Relaxed surfaces of NdNiGe3 (Cmmm)

Miller indices refer to the conventional cell with roughly a = 4.1 Å, b = 21.8 Å, c = 4.1 Å. A slab's termination, or an adsorbate's site, needn't be the most stable one. Unless it was free, the lattice is the bulk crystal's, which may come from another functional.

A (131) slab (24 Ge, 8 Nd and 8 Ni atoms), relaxed in r2SCAN:
40
Lattice="5.8675 0 0 -1.5055 11.7115 0 0 0 24.6286" pbc="T T F"
Ge 3.04 6.764 7.864
Ge 4.507 10.536 8.086
Ni 1.451 2.79 8.187
Ge 1.239 10.546 8.183
Nd 4.328 4.002 8.267
Nd -0.023 7.819 8.301
Ge 1.369 5.044 8.378
Ge 5.69 1.232 8.518
Ge 3.087 1.228 8.553
Ni 2.884 8.958 8.619
Ni 4.426 1.616 10.562
Ge 0.022 5.72 10.571
Ge 1.573 9.43 10.623
Ge 4.285 9.441 10.571
Nd 1.464 2.864 10.906
Nd 2.925 6.669 10.961
Ge 0.081 0.063 11.34
Ge 2.903 0.074 11.33
Ge 4.392 3.807 11.329
Ni -0.01 7.888 11.413
Ni 1.516 0.516 13.216
Ge 2.981 4.598 13.3
Ge 1.424 8.342 13.288
Ge 4.47 8.331 13.298
Nd 4.448 1.736 13.667
Nd 0.042 5.541 13.722
Ge 4.294 10.687 14.005
Ge 1.483 2.685 14.057
Ni 2.947 6.789 14.067
Ge 1.583 10.675 14.058
Ni 2.983 11.158 16.01
Ge 1.683 7.173 16.11
Ge 4.286 7.176 16.075
Nd 1.529 0.586 16.327
Ge 0.137 3.36 16.25
Nd 3.045 4.403 16.362
Ni 0.054 5.614 16.442
Ge 4.628 9.57 16.446
Ge 1.361 9.58 16.542
Ge 4.333 1.641 16.765

A (111) slab (24 Ge, 8 Nd and 8 Ni atoms), relaxed in r2SCAN:
40
Lattice="5.8675 0 0 1.454 10.9521 0 0 0 26.5193" pbc="T T F"
Nd 4.381 3.874 8.008
Ge 1.563 5.013 8.036
Ni 1.411 2.745 8.146
Ge 3.044 1.317 8.938
Ge 5.677 1.284 8.873
Ge 1.589 9.809 9.062
Ge 4.193 9.838 9.1
Ge 5.821 6.162 9.528
Nd 2.89 7.175 9.837
Ni 5.82 8.447 9.978
Ni 4.442 2.183 10.755
Nd 1.477 3.443 10.843
Ge 4.45 4.493 11.002
Ge 1.4 9.349 11.713
Ge 4.493 9.351 11.76
Ge 5.926 0.847 11.92
Ge 2.916 0.858 11.88
Ge 2.93 5.744 12.585
Nd 5.882 6.74 12.727
Ni 2.935 8.047 12.924
Ni 1.53 1.727 13.595
Nd 4.451 3.033 13.793
Ge 1.535 4.029 13.934
Ge 1.549 8.915 14.639
Ge 4.407 8.927 14.599
Ge 3.065 0.424 14.806
Ge 5.839 0.422 14.759
Ge 5.883 5.28 15.517
Nd 2.988 6.33 15.677
Ni 5.89 7.59 15.765
Ni 4.512 1.327 16.541
Nd 1.576 2.598 16.682
Ge 4.512 3.611 16.991
Ge 1.726 10.887 17.419
Ge 4.33 10.916 17.458
Ge 1.421 8.456 17.581
Ge 4.656 8.489 17.646
Ni 3.054 7.028 18.373
Ge 2.902 4.761 18.483
Nd 5.952 5.899 18.511

A (101) slab (42 Ge, 14 Nd and 14 Ni atoms), relaxed in r2SCAN:
70
Lattice="5.8675 0 0 0 21.7068 0 0 0 24.3209" pbc="T T F"
Ge 1.567 4.775 7.711
Ge 1.567 16.931 7.711
Nd 4.392 3.646 7.844
Nd 4.392 18.061 7.844
Ge 1.605 9.613 7.941
Ge 1.605 12.094 7.941
Ge 4.22 9.621 7.982
Ge 4.22 12.086 7.982
Ni 1.439 2.53 8.126
Ni 1.439 19.176 8.126
Ge 5.841 6.129 9.051
Ge 5.841 15.577 9.051
Ge 3.013 1.235 9.208
Ge 5.755 1.228 9.191
Nd 2.903 7.171 9.228
Ni 5.853 8.458 9.164
Ni 5.853 13.249 9.164
Nd 2.903 14.535 9.228
Ge 3.013 20.471 9.208
Ge 5.755 20.479 9.191
Nd 1.484 3.65 10.692
Ge 4.443 4.708 10.687
Ge 1.451 9.611 10.673
Ge 4.445 9.611 10.695
Ge 1.451 12.096 10.673
Ge 4.445 12.096 10.695
Ge 4.443 16.999 10.687
Nd 1.484 18.057 10.692
Ni 4.421 2.385 10.781
Ni 4.421 19.322 10.781
Ge 0.026 1.219 12.16
Ge 2.96 1.221 12.16
Ge 2.96 6.17 12.16
Nd 0.026 7.191 12.16
Ni 2.96 8.516 12.16
Ni 2.96 13.191 12.16
Nd 0.026 14.515 12.16
Ge 2.96 15.537 12.16
Ge 0.026 20.488 12.16
Ge 2.96 20.485 12.16
Ni 1.498 2.385 13.54
Ni 1.498 19.322 13.54
Nd 4.435 3.65 13.629
Ge 1.476 4.708 13.634
Ge 1.474 9.611 13.626
Ge 4.468 9.611 13.648
Ge 1.474 12.096 13.626
Ge 4.468 12.096 13.648
Ge 1.476 16.999 13.634
Nd 4.435 18.057 13.629
Ge 0.164 1.228 15.13
Ge 2.906 1.235 15.113
Nd 3.016 7.171 15.093
Nd 3.016 14.535 15.093
Ge 0.164 20.479 15.13
Ge 2.906 20.471 15.113
Ni 0.066 8.458 15.157
Ni 0.066 13.249 15.157
Ge 0.079 6.129 15.27
Ge 0.079 15.577 15.27
Ni 4.48 2.53 16.195
Ni 4.48 19.176 16.195
Ge 1.699 9.621 16.339
Ge 1.699 12.086 16.339
Ge 4.314 9.613 16.38
Ge 4.314 12.094 16.38
Nd 1.527 3.646 16.477
Nd 1.527 18.061 16.477
Ge 4.352 4.775 16.61
Ge 4.352 16.931 16.61

A (100) slab (30 Ge, 10 Nd and 10 Ni atoms), relaxed in r2SCAN:
50
Lattice="4.1671 0 0 0 21.7068 0 0 0 23.7813" pbc="T T F"
Ge 0 1.273 7.726
Nd 2.084 3.65 7.739
Ge 0 6.028 7.657
Ge 0 15.679 7.657
Nd 2.084 18.056 7.739
Ge 0 20.434 7.726
Ge 2.084 9.573 7.781
Ge 2.084 12.134 7.781
Ni 0 8.403 7.944
Ni 0 13.303 7.944
Ge 2.084 1.226 9.663
Ge 2.084 20.48 9.663
Ge 0 4.704 9.783
Nd 2.084 7.158 9.77
Nd 2.084 14.549 9.77
Ge 0 17.003 9.783
Ni 0 2.373 9.879
Ge 0 9.64 9.855
Ge 0 12.067 9.855
Ni 0 19.333 9.879
Ge 0 1.217 11.891
Nd 2.084 3.604 11.891
Ge 0 6.134 11.891
Ni 0 8.468 11.891
Ge 2.084 9.608 11.891
Ge 2.084 12.099 11.891
Ni 0 13.238 11.891
Ge 0 15.573 11.891
Nd 2.084 18.103 11.891
Ge 0 20.49 11.891
Ni 0 2.373 13.903
Ge 0 9.64 13.926
Ge 0 12.067 13.926
Ni 0 19.333 13.903
Ge 0 4.704 13.998
Nd 2.084 7.158 14.011
Nd 2.084 14.549 14.011
Ge 0 17.003 13.998
Ge 2.084 1.226 14.118
Ge 2.084 20.48 14.118
Ni 0 8.403 15.837
Ni 0 13.303 15.837
Nd 2.084 3.65 16.042
Ge 2.084 9.573 16
Ge 2.084 12.134 16
Nd 2.084 18.056 16.042
Ge 0 1.273 16.055
Ge 0 6.028 16.124
Ge 0 15.679 16.124
Ge 0 20.434 16.055
